Relaxed surfaces of O4ZnNa3Li3 (P63mc)

Miller indices refer to the conventional cell with roughly a = 7.0 Å, c = 5.4 Å. A slab's termination, or an adsorbate's site, needn't be the most stable one. Unless it was free, the lattice is the bulk crystal's, which may come from another functional.

A (10-12) slab (30 Li, 30 Na, 40 O and 10 Zn atoms), relaxed in r2SCAN with the first 42 atoms held:
110
Lattice="6.9482 0 0 0 13.2881 0 0 0 27.5967" pbc="T T F"
O 3.474 5.452 11.705
O 1.673 11.066 11.783
O 5.275 11.066 11.783
Li 3.474 11.864 12.196
Na 1.396 7.076 12.346
Na 5.552 7.076 12.346
Na 1.396 0.076 12.513
Na 5.552 0.076 12.513
Li 1.375 4.501 12.533
Li 5.573 4.501 12.533
Zn 3.474 1.437 12.59
O 1.801 2.538 12.665
O 5.147 2.538 12.665
O 3.474 8.24 13.106
Li 2.099 9.707 13.206
Li 4.849 9.707 13.206
Zn 3.474 6.264 13.44
O 0 8.463 13.406
Li 0 2.344 13.542
Na 0 11.174 13.538
Na 3.474 3.817 13.872
O 3.474 13.202 13.893
O 0 0.002 14.256
O 1.801 5.616 14.334
O 5.147 5.616 14.334
Li 0 6.414 14.748
Na 2.078 1.627 14.897
Na 4.87 1.627 14.897
Na 2.078 7.914 15.064
Na 4.87 7.914 15.064
Zn 0 9.275 15.141
Li 2.099 12.34 15.084
Li 4.849 12.34 15.084
O 1.673 10.376 15.216
O 5.275 10.376 15.216
O 0 2.791 15.657
Li 1.375 4.258 15.757
Li 5.573 4.258 15.757
Zn 0 0.815 15.992
O 3.474 3.013 15.957
Na 3.474 5.724 16.089
Li 3.474 10.183 16.094
O 1.774 12.709 7.385
Li 5.149 5.719 7.508
Li 1.607 5.879 7.545
Zn 3.584 12.445 7.504
Na 1.765 10.398 7.629
O 5.272 13.167 7.615
O 3.37 5.512 7.849
Li 6.897 12.22 7.864
Na 0.87 1.376 8.014
Li 4.867 1.534 8.178
O 6.839 5.87 8.269
Na 5.313 9.544 8.332
Zn 3.299 3.736 8.417
O 3.529 10.785 8.949
O 5.029 3.104 9.097
Li 6.849 4.013 9.087
O 0.13 10.751 9.12
O 1.675 3.144 9.224
Zn 6.919 7.312 9.562
Na 4.925 12.444 9.763
Na 2.177 12.668 9.756
Na 5.042 5.516 10.05
Li 1.942 9.95 10.018
Na 1.807 5.496 10.081
O 1.623 8.002 10.217
O 5.232 8.073 10.176
Li 4.481 9.955 10.466
O 0.054 0.419 10.646
Li 5.422 1.725 10.673
Li 3.422 7.621 10.741
Li 1.17 2.046 10.779
Zn 0.061 11.725 10.783
O 3.692 0.571 10.921
Na 3.465 3.289 10.944
Na 6.898 9.273 11.287
O 6.928 5.33 11.511
Na 6.914 11.662 16.267
O 0.027 7.674 16.513
O 5.26 0.147 16.912
O 1.687 0.208 16.897
O 3.444 7.877 16.927
Li 6.945 5.887 17.139
Li 3.475 0.932 17.198
Na 1.455 9.41 17.404
Na 5.516 2.474 17.52
Na 1.413 2.469 17.636
O 5.223 5.029 17.621
O 1.739 5.057 17.738
Li 5.029 6.992 17.683
Li 1.861 7.051 17.713
Na 5.72 9.449 17.674
Zn 3.483 3.96 17.775
Li 1.958 11.874 17.834
Li 4.893 11.835 17.98
O 3.406 10.673 18.187
O 0.156 11.145 18.423
Na 6.899 0.083 18.692
Zn 3.547 8.79 18.791
O 3.551 2.466 19.038
Na 6.864 4.465 19.144
O 5.125 7.832 19.382
O 1.776 8.073 19.427
O 6.828 2.24 19.5
Li 6.904 7.885 19.648
Na 3.381 6.307 19.662
Li 5.096 2.209 19.916
Na 1.507 10.289 19.946
Na 1.863 2.118 20.354
